Relaxed surfaces of K2Te9Sr8 (P4/nmm)

Miller indices refer to the conventional cell with roughly a = 4.8 Å, c = 61.0 Å. A slab's termination, or an adsorbate's site, needn't be the most stable one. Unless it was free, the lattice is the bulk crystal's, which may come from another functional.

A (001) slab (4 K, 16 Sr and 18 Te atoms), relaxed in r2SCAN+rVV10 with the first 30 atoms held:
38
Lattice="4.7221 0 0 0 4.7221 0 0 0 75.1179" pbc="T T F"
Te 0 2.361 13.532
K 2.361 0 14.412
Sr 0 2.361 17.576
Te 2.361 0 17.687
Te 0 2.361 20.906
Sr 2.361 0 20.959
Sr 0 2.361 24.236
Te 2.361 0 24.254
Sr 2.361 0 27.563
Te 0 2.361 27.552
Te 2.361 0 30.869
Sr 0 2.361 30.868
Sr 2.361 0 34.181
Te 0 2.361 34.178
Te 2.361 0 37.491
Sr 0 2.361 37.491
Sr 2.361 0 40.802
Te 0 2.361 40.802
Te 2.361 0 44.113
Sr 0 2.361 44.112
Sr 2.361 0 47.423
Te 0 2.361 47.423
Te 2.361 0 50.736
Sr 0 2.361 50.733
Sr 2.361 0 54.047
Te 0 2.361 54.045
Te 2.361 0 57.362
Sr 0 2.361 57.352
Sr 2.361 0 60.678
Te 0 2.361 60.66
K 0 2.361 7.573
Te 2.361 0 8.667
K 0 0 11.095
K 2.361 2.361 11.095
Te 2.361 0 63.988
Sr 0 2.361 64.023
Sr 2.361 0 67.247
Te 0 2.361 67.386

A (111) slab (16 K, 64 Sr and 72 Te atoms), relaxed in r2SCAN+rVV10 with the first 54 atoms held:
152
Lattice="6.6781 0 0 3.339 62.8116 0 0 0 28.8972" pbc="T T F"
Te 5.009 49.228 12.082
Sr 8.348 49.246 12.083
Sr 5.009 52.518 12.257
Te 8.348 52.571 12.26
Te 5.009 55.786 12.431
Sr 8.348 55.896 12.437
K 5.009 59.057 12.605
Te 8.348 59.935 12.652
Te 1.67 1.989 12.911
K 5.009 2.867 12.958
Sr 1.67 6.028 13.126
Te 5.009 6.138 13.132
Te 1.67 9.353 13.303
Sr 5.009 9.406 13.306
Sr 1.67 12.678 13.48
Te 5.009 12.696 13.481
Te 1.67 15.989 13.656
Sr 5.009 16 13.657
Sr 1.67 19.3 13.833
Te 5.009 19.302 13.833
Te 1.67 22.606 14.009
Sr 5.009 22.609 14.009
Sr 1.67 25.914 14.185
Te 5.009 25.914 14.185
Te 1.67 29.22 14.361
Sr 5.009 29.22 14.361
K 3.339 62.279 14.449
K 6.678 62.279 14.449
Te 5.009 32.527 14.537
Sr 8.348 32.526 14.537
Sr 5.009 35.833 14.713
Te 8.348 35.833 14.713
Te 5.009 39.14 14.889
Sr 8.348 39.137 14.889
Sr 5.009 42.446 15.065
Te 8.348 42.445 15.065
Sr 8.348 45.747 15.24
Te 5.009 45.757 15.241
Sr 5.009 49.069 15.417
Te 8.348 49.05 15.416
Sr 8.348 52.341 15.591
Te 5.009 52.393 15.594
Te 8.348 55.608 15.765
Sr 5.009 55.719 15.771
K 8.348 58.879 15.94
Te 5.009 59.758 15.986
Te 5.009 1.811 16.245
K 1.67 2.69 16.292
Sr 5.009 5.85 16.46
Te 1.67 5.961 16.466
Sr 1.67 9.228 16.64
Te 5.009 9.176 16.637
Te 1.67 12.519 16.815
Sr 5.009 12.5 16.814
K 3.35 62.669 7.042
Te 5.007 33.002 7.746
Sr 8.346 33.172 7.923
Te 8.346 36.334 8.009
Sr 5.007 36.245 8.145
Te 5.006 39.558 8.174
Sr 8.345 39.582 8.326
Te 8.344 42.857 8.35
Sr 5.005 42.839 8.494
Te 5.003 46.141 8.518
Sr 8.342 46.133 8.671
Te 8.337 49.419 8.705
Sr 4.998 49.443 8.83
Te 4.842 60.099 8.846
Te 4.986 52.761 8.866
Sr 8.326 52.698 9.016
Te 5.177 2.21 9.102
Te 8.301 55.943 9.099
Sr 4.955 56.076 9.197
K 8.198 59.217 9.192
K 1.821 3.073 9.545
Te 1.715 6.341 9.802
Sr 5.061 6.213 9.885
Te 5.031 9.534 9.911
Sr 1.691 9.582 10.062
Te 1.68 12.873 10.104
Sr 5.019 12.844 10.225
Te 5.013 16.155 10.274
Sr 1.674 16.157 10.406
Te 1.672 19.456 10.45
K 6.678 62.484 10.526
Sr 5.011 19.446 10.579
Te 5.009 22.749 10.628
Sr 1.67 22.736 10.756
Te 1.67 26.03 10.795
Sr 5.009 26.029 10.929
K 3.341 62.466 10.89
Te 5.008 29.311 11.012
Sr 5.008 32.609 11.05
Sr 1.669 29.273 11.139
Te 8.347 32.626 11.13
Te 5.007 35.979 11.406
Sr 8.346 36.002 11.369
Sr 5.007 39.309 11.529
Te 8.346 39.318 11.58
Sr 8.346 42.634 11.711
Te 5.007 42.624 11.753
Sr 5.007 45.934 11.879
Te 8.346 45.937 11.932
Sr 1.671 15.813 17.019
Te 5.01 15.81 16.965
Te 1.671 19.122 17.145
Sr 5.01 19.113 17.186
Te 5.01 22.429 17.317
Sr 1.671 22.438 17.368
Sr 5.01 25.745 17.529
Te 1.671 25.768 17.491
Sr 1.67 29.137 17.848
Te 5.009 29.12 17.767
Sr 5.009 32.474 17.758
Te 8.348 32.435 17.885
Sr 8.347 35.717 17.968
K 6.676 62.092 18.008
Te 5.008 35.717 18.102
Sr 5.008 39.01 18.141
Te 8.347 38.997 18.27
Sr 8.346 42.3 18.318
Te 5.006 42.291 18.447
K 3.339 62.074 18.372
Sr 5.004 45.589 18.491
Te 8.343 45.592 18.623
Sr 8.337 48.902 18.672
Te 4.998 48.873 18.794
Sr 4.987 52.165 18.835
Te 8.325 52.212 18.986
Sr 8.295 55.534 19.012
Te 4.963 55.406 19.095
K 4.858 58.674 19.352
K 5.158 2.53 19.705
Sr 1.723 5.67 19.701
Te 5.055 5.804 19.798
Te 8.179 59.536 19.795
Sr 5.031 9.049 19.881
Te 1.692 8.986 20.031
Te 1.836 1.648 20.051
Sr 1.68 12.304 20.067
Te 5.019 12.328 20.192
Sr 5.014 15.613 20.226
Te 1.675 15.606 20.379
Sr 1.673 18.908 20.404
Te 5.012 18.89 20.547
Sr 5.011 22.164 20.571
Te 1.672 22.189 20.723
Sr 1.671 25.501 20.753
Te 5.01 25.412 20.888
Sr 5.01 28.574 20.974
Te 1.671 28.745 21.151
K 6.667 61.889 21.855

A (001) slab (4 K, 16 Sr and 18 Te atoms), relaxed in r2SCAN+rVV10:
38
Lattice="4.7221 0 0 0 4.7221 0 0 0 78.2828" pbc="T T F"
K 2.361 2.361 7.902
Te 0 2.361 10.116
K 2.361 0 10.931
Sr 0 2.361 14.105
Te 2.361 0 14.21
Sr 2.361 0 17.501
Te 0 2.361 17.46
Te 2.361 0 20.82
Sr 0 2.361 20.805
Sr 2.361 0 24.15
Te 0 2.361 24.141
Te 2.361 0 27.48
Sr 0 2.361 27.476
Sr 2.361 0 30.81
Te 0 2.361 30.811
Te 2.361 0 34.143
Sr 0 2.361 34.142
Sr 2.361 0 37.475
Te 0 2.361 37.475
Te 2.361 0 40.808
Sr 0 2.361 40.808
Sr 2.361 0 44.14
Te 0 2.361 44.139
Te 2.361 0 47.472
Sr 0 2.361 47.473
Sr 2.361 0 50.806
Te 0 2.361 50.803
Te 2.361 0 54.142
Sr 0 2.361 54.133
Sr 2.361 0 57.477
Te 0 2.361 57.463
Te 2.361 0 60.822
Sr 0 2.361 60.781
Te 0 2.361 64.073
Sr 2.361 0 64.177
K 0 2.361 67.352
Te 2.361 0 68.167
K 0 0 70.381

A (001) slab (8 K, 32 Sr and 36 Te atoms), relaxed in r2SCAN+rVV10 with the first 40 atoms held:
76
Lattice="4.7221 0 0 0 4.7221 0 0 0 137.8407" pbc="T T F"
Te 2.361 0 37.491
Sr 0 2.361 37.491
Sr 2.361 0 40.802
Te 0 2.361 40.802
Te 2.361 0 44.113
Sr 0 2.361 44.112
Sr 2.361 0 47.423
Te 0 2.361 47.423
Te 2.361 0 50.736
Sr 0 2.361 50.733
Sr 2.361 0 54.047
Te 0 2.361 54.045
Te 2.361 0 57.362
Sr 0 2.361 57.352
Sr 2.361 0 60.678
Te 0 2.361 60.66
Te 2.361 0 64.008
Sr 0 2.361 63.955
Te 0 2.361 67.227
Sr 2.361 0 67.338
K 0 2.361 70.503
Te 2.361 0 71.383
K 0 0 73.819
K 2.361 2.361 73.819
Te 0 2.361 76.254
K 2.361 0 77.134
Sr 0 2.361 80.299
Te 2.361 0 80.41
Te 0 2.361 83.629
Sr 2.361 0 83.682
Te 2.361 0 86.977
Sr 0 2.361 86.959
Sr 2.361 0 90.285
Te 0 2.361 90.275
Te 2.361 0 93.592
Sr 0 2.361 93.591
Sr 2.361 0 96.904
Te 0 2.361 96.901
Te 2.361 0 100.214
Sr 0 2.361 100.214
K 0 2.361 7.467
Te 2.361 0 8.559
K 0 0 10.988
K 2.361 2.361 10.988
Te 0 2.361 13.424
K 2.361 0 14.307
Sr 0 2.361 17.474
Te 2.361 0 17.581
Te 0 2.361 20.825
Sr 2.361 0 20.871
Te 2.361 0 24.187
Sr 0 2.361 24.169
Sr 2.361 0 27.511
Te 0 2.361 27.503
Te 2.361 0 30.836
Sr 0 2.361 30.834
Sr 2.361 0 34.163
Te 0 2.361 34.162
Sr 2.361 0 103.539
Te 0 2.361 103.539
Te 2.361 0 106.864
Sr 0 2.361 106.864
Sr 2.361 0 110.189
Te 0 2.361 110.19
Te 2.361 0 113.515
Sr 0 2.361 113.516
Sr 2.361 0 116.84
Te 0 2.361 116.843
Te 2.361 0 120.166
Sr 0 2.361 120.173
Sr 2.361 0 123.488
Te 0 2.361 123.506
Te 2.361 0 126.807
Sr 0 2.361 126.856
Sr 2.361 0 130.068
Te 0 2.361 130.215
